Relaxed structures: Cmc21 Al4CO4(110) on P6322 BaAl2O4(0001)

1 cell of Al4CO4(110) on 2 of BaAl2O4(0001), with [1-10] along [11-20]; the film is strained by +1.1% and −1.1% in the plane and +0.0% along its normal. The learned potential PET-MAD placed the film on the substrate, for up to three pairs of terminations. DFT then relaxed up to 6 Å on each side of the interface, with the rest of the substrate held and the rest of the film rigid, and the same atoms of each slab alone.

The interface (52 Al, 10 Ba, 8 C and 72 O atoms), relaxed in r2SCAN+rVV10:
142
Lattice="5.1834 0 0 0 8.9779 0 0 0 56" pbc="T T F"
O 2.599 1.495 7.551
O 0.008 5.984 7.551
Ba 5.179 -0.001 7.81
Ba 2.587 4.488 7.81
Al 2.592 1.497 9.28
Al 0 5.986 9.28
O 3.359 0.008 9.865
O 0.914 1.577 9.856
O 3.496 2.909 9.862
O 0.767 4.497 9.865
O 3.506 6.066 9.856
O 0.904 7.398 9.862
Al 5.182 2.993 10.34
Al 2.591 7.482 10.34
Ba 5.183 0.001 12.08
O 0 2.989 12.08
Ba 2.591 4.49 12.08
O 2.592 7.478 12.08
Al 0 2.993 13.821
Al 2.592 7.482 13.821
O 1.823 0 14.298
O 4.272 1.579 14.298
O 1.68 2.91 14.298
O 4.415 4.489 14.298
O 1.68 6.068 14.298
O 4.272 7.399 14.298
Al 2.592 1.496 14.776
Al 0 5.985 14.776
Ba 0 0 16.515
O 2.592 1.496 16.515
Ba 2.592 4.489 16.515
O 0 5.985 16.515
Al 2.592 1.496 18.254
Al 0 5.985 18.254
O 3.361 0 18.732
O 0.911 1.579 18.732
O 3.503 2.91 18.732
O 0.769 4.489 18.732
O 3.503 6.068 18.732
O 0.911 7.399 18.732
Al 0 2.993 19.209
Al 2.592 7.482 19.209
Ba 0 0 20.948
O 0 2.993 20.948
Ba 2.592 4.489 20.948
O 2.592 7.482 20.948
Al 0 2.993 22.688
Al 2.592 7.482 22.688
O 1.823 0 23.165
O 4.272 1.579 23.165
O 1.68 2.91 23.165
O 4.415 4.489 23.165
O 1.68 6.068 23.165
O 4.272 7.399 23.165
Al 2.59 1.483 23.674
Al 0.002 6.001 23.666
Ba 2.75 4.322 25.303
Ba 5.067 8.917 25.257
O 2.72 1.444 25.439
O 5.055 6.291 25.401
O 0.051 3.888 26.41
Al 0.307 5.568 26.912
Al 2.422 1.101 27.159
O 0.7 1.275 27.341
O 1.869 6.028 27.47
O 3.168 8.56 27.526
Al 5.006 2.71 27.676
O 3.234 2.51 27.974
O 4.414 5.95 28.248
Al 3.008 7.036 28.297
O 0.594 3.641 29
Al 2.218 2.962 29.452
Al 4.733 4.899 29.674
O 1.719 1.429 30.07
O 3.185 7.165 30.257
C 3.187 4.206 30.575
O 0.552 6.08 30.624
Al 4.769 7.512 31.024
Al 2.256 5.785 31.129
Al 1.34 1.246 31.719
Al 3.788 3.141 32.013
O 0.337 2.626 32.386
C 0.296 8.641 32.353
O 2.961 1.607 32.464
O 2.165 6.122 32.903
Al 4.088 0.571 33.373
Al 1.452 7.665 33.533
O 3.836 3.982 33.594
Al 0.143 3.153 34.131
O 2.933 8.476 34.124
Al 2.675 5.054 34.316
O 4.727 1.558 34.747
C 1.217 4.21 35.282
O 1.205 7.198 35.304
O 3.744 6.077 35.366
Al 2.947 7.663 35.713
Al 0.252 5.782 35.922
Al 4.575 1.295 36.505
Al 1.883 3.176 36.718
O 1.082 1.591 37.065
O 3.626 2.712 37.123
C 3.614 8.701 37.146
O 0.144 6.078 37.694
Al 2.165 0.561 38.105
O 1.873 3.988 38.311
Al 4.711 7.671 38.293
Al 3.363 3.18 38.886
O 1.021 8.469 38.868
Al 0.722 5.049 39.075
O 2.742 1.589 39.486
C 4.457 4.21 40.033
O 1.802 6.077 40.118
O 4.446 7.198 40.055
Al 1.005 7.663 40.464
Al 3.493 5.782 40.674
Al 2.632 1.295 41.256
Al 5.123 3.176 41.47
O 4.323 1.591 41.816
O 1.683 2.712 41.875
C 1.671 8.701 41.898
O 3.385 6.078 42.445
Al 0.225 0.564 42.87
O 5.107 3.979 43.061
Al 2.757 7.668 43.06
Al 1.414 3.181 43.644
O 4.246 8.492 43.639
Al 3.969 5.06 43.828
O 0.85 1.571 44.244
C 2.507 4.225 44.782
O 5.056 6.091 44.828
O 2.511 7.184 44.813
Al 4.252 7.644 45.218
Al 1.532 5.769 45.492
Al 0.614 1.399 46.04
Al 3.245 3.085 46.058
O 4.845 2.773 46.493
O 2.336 1.657 46.613
C 4.901 8.727 46.67
O 1.393 6.111 47.172
Al 3.3 0.401 47.445
Al 1.006 7.689 47.648
O 2.23 8.558 48.461

The strained slab of Cmc21 Al4CO4(110) alone (32 Al, 8 C and 32 O atoms), relaxed in r2SCAN+rVV10:
72
Lattice="5.1834 0 0 0 8.9779 0 0 0 33.6" pbc="T T F"
O 0.652 4.035 6.931
Al 1.88 3.168 7.744
Al 4.775 4.862 7.95
O 1.505 1.589 8.216
C 3.167 4.227 8.714
O 0.559 6.133 8.763
O 3.229 7.263 8.884
Al 2.284 5.883 9.343
Al 4.826 7.548 9.345
Al 1.352 1.263 9.902
Al 3.809 3.141 10.175
O 3.011 1.589 10.567
O 0.369 2.683 10.568
C 0.38 8.7 10.608
O 2.05 6.05 11.139
Al 4.104 0.563 11.568
O 3.818 3.991 11.748
Al 1.482 7.656 11.746
Al 0.125 3.17 12.328
O 2.975 8.444 12.322
Al 2.656 5.039 12.524
O 4.689 1.583 12.945
C 1.214 4.195 13.489
O 1.203 7.183 13.511
O 3.742 6.062 13.574
Al 2.945 7.648 13.92
Al 0.249 5.767 14.13
Al 4.573 1.28 14.712
Al 1.88 3.161 14.925
O 1.079 1.576 15.272
O 3.623 2.697 15.331
C 3.611 8.686 15.354
O 0.141 6.063 15.901
Al 2.162 0.547 16.312
O 1.87 3.973 16.519
Al 4.708 7.656 16.501
Al 3.36 3.165 17.093
O 1.019 8.454 17.075
Al 0.72 5.034 17.282
O 2.739 1.574 17.693
C 4.455 4.195 18.241
O 1.799 6.062 18.325
O 4.443 7.183 18.262
Al 1.002 7.648 18.671
Al 3.49 5.767 18.881
Al 2.63 1.28 19.463
Al 5.121 3.161 19.677
O 4.32 1.576 20.023
O 1.68 2.697 20.082
C 1.669 8.686 20.105
O 3.382 6.063 20.652
Al 0.222 0.549 21.077
O 5.104 3.965 21.268
Al 2.754 7.653 21.267
O 4.243 8.477 21.846
Al 1.411 3.166 21.852
Al 3.966 5.045 22.035
O 0.847 1.556 22.451
C 2.505 4.21 22.989
O 5.054 6.076 23.035
O 2.508 7.17 23.02
Al 4.249 7.629 23.425
Al 1.53 5.754 23.7
Al 0.611 1.384 24.247
Al 3.243 3.07 24.265
O 4.843 2.758 24.7
O 2.333 1.642 24.82
C 4.898 8.713 24.877
O 1.39 6.096 25.379
Al 3.297 0.387 25.652
Al 1.003 7.674 25.855
O 2.227 8.543 26.668

The interface (52 Al, 10 Ba, 8 C and 72 O atoms), relaxed in r2SCAN+rVV10:
142
Lattice="5.1834 0 0 0 8.9779 0 0 0 53.76" pbc="T T F"
Al 2.585 1.495 6.542
Al 5.177 5.984 6.542
O 3.333 0.004 6.76
O 0.919 1.592 6.752
O 3.5 2.888 6.772
O 0.742 4.493 6.76
O 3.511 6.081 6.752
O 0.908 7.376 6.772
Al 5.178 2.991 7.192
Al 2.587 7.48 7.192
Ba 5.179 -0.001 8.926
O 0.004 2.99 8.942
Ba 2.587 4.488 8.926
O 2.596 7.479 8.942
Al 0 2.993 10.681
Al 2.592 7.482 10.681
O 1.823 0 11.158
O 4.272 1.579 11.158
O 1.68 2.91 11.158
O 4.415 4.489 11.158
O 1.68 6.068 11.158
O 4.272 7.399 11.158
Al 2.592 1.496 11.636
Al 0 5.985 11.636
Ba 0 0 13.375
O 2.592 1.496 13.375
Ba 2.592 4.489 13.375
O 0 5.985 13.375
Al 2.592 1.496 15.114
Al 0 5.985 15.114
O 3.361 0 15.591
O 0.911 1.579 15.591
O 3.503 2.91 15.591
O 0.769 4.489 15.591
O 3.503 6.068 15.591
O 0.911 7.399 15.591
Al 0 2.993 16.069
Al 2.592 7.482 16.069
Ba 0 0 17.808
O 0 2.993 17.808
Ba 2.592 4.489 17.808
O 2.592 7.482 17.808
Al 0 2.993 19.547
Al 2.592 7.482 19.547
O 1.823 0 20.025
O 4.272 1.579 20.025
O 1.68 2.91 20.025
O 4.415 4.489 20.025
O 1.68 6.068 20.025
O 4.272 7.399 20.025
Al 2.592 1.496 20.502
Al 0 5.985 20.502
Ba 2.651 4.486 22.205
O 5.115 5.961 22.21
Ba 0.033 8.955 22.224
O 2.541 1.521 22.292
Al 0.066 5.972 23.931
Al 2.752 1.466 24.056
O 0.994 7.424 24.221
O 0.936 4.494 24.302
O 3.488 8.893 24.416
O 3.835 2.777 24.493
O 3.583 6.042 24.458
O 1.245 1.677 24.917
Al 2.61 7.44 24.882
Al 0.253 3.099 25.12
Ba 2.812 4.329 26.387
O 2.278 7.447 26.591
Ba 0.028 8.714 26.648
O 0.245 3.669 26.819
O 4.368 6.105 27.549
Al 0.209 4.878 28.234
Al 2.943 6.952 28.162
O 3.595 8.467 28.774
C 1.76 5.717 29.157
O 4.333 3.852 29.325
O 1.707 2.748 29.44
Al 2.651 4.147 29.941
Al 0.108 2.497 29.952
Al 3.624 8.694 30.492
Al 1.111 6.756 30.653
O 1.931 8.339 31.05
O 4.582 7.276 31.133
C 4.599 1.268 31.175
O 2.9 3.898 31.713
Al 0.872 0.387 32.106
Al 3.482 2.295 32.31
O 1.14 5.944 32.263
O 2.001 1.481 32.876
Al 4.848 6.772 32.875
Al 2.299 4.921 33.081
O 0.295 8.353 33.495
C 3.75 5.752 34.042
O 3.761 2.764 34.064
O 1.222 3.885 34.127
Al 2.019 2.299 34.473
Al 4.715 4.18 34.683
Al 0.391 8.666 35.265
Al 3.084 6.785 35.479
O 3.885 8.371 35.825
C 1.353 1.26 35.907
O 1.341 7.25 35.884
O 4.823 3.883 36.454
Al 2.802 0.422 36.865
Al 0.256 2.29 37.054
O 3.094 5.974 37.072
O 3.945 1.492 37.629
Al 1.604 6.782 37.646
Al 4.245 4.912 37.835
O 2.225 8.372 38.246
O 0.521 2.764 38.816
C 0.509 5.752 38.794
O 3.165 3.885 38.878
Al 3.962 2.299 39.224
Al 1.474 4.18 39.434
Al 2.334 8.666 40.017
Al 5.027 6.785 40.23
O 3.284 7.25 40.635
O 0.644 8.371 40.577
C 3.296 1.26 40.658
O 1.582 3.883 41.205
Al 4.742 0.419 41.63
Al 2.21 2.293 41.821
O 5.043 5.982 41.821
O 0.721 1.469 42.399
Al 3.553 6.781 42.405
Al 0.998 4.901 42.588
O 4.117 8.39 43.004
C 2.459 5.737 43.542
O 2.456 2.777 43.574
O 5.094 3.871 43.588
Al 0.715 2.318 43.978
Al 3.434 4.193 44.253
Al 1.722 6.876 44.819
Al 4.353 8.562 44.8
O 0.122 7.188 45.253
C 0.066 1.234 45.43
O 2.631 8.304 45.373
O 3.574 3.851 45.932
Al 1.667 0.582 46.205
Al 3.961 2.272 46.408
O 2.737 1.404 47.221
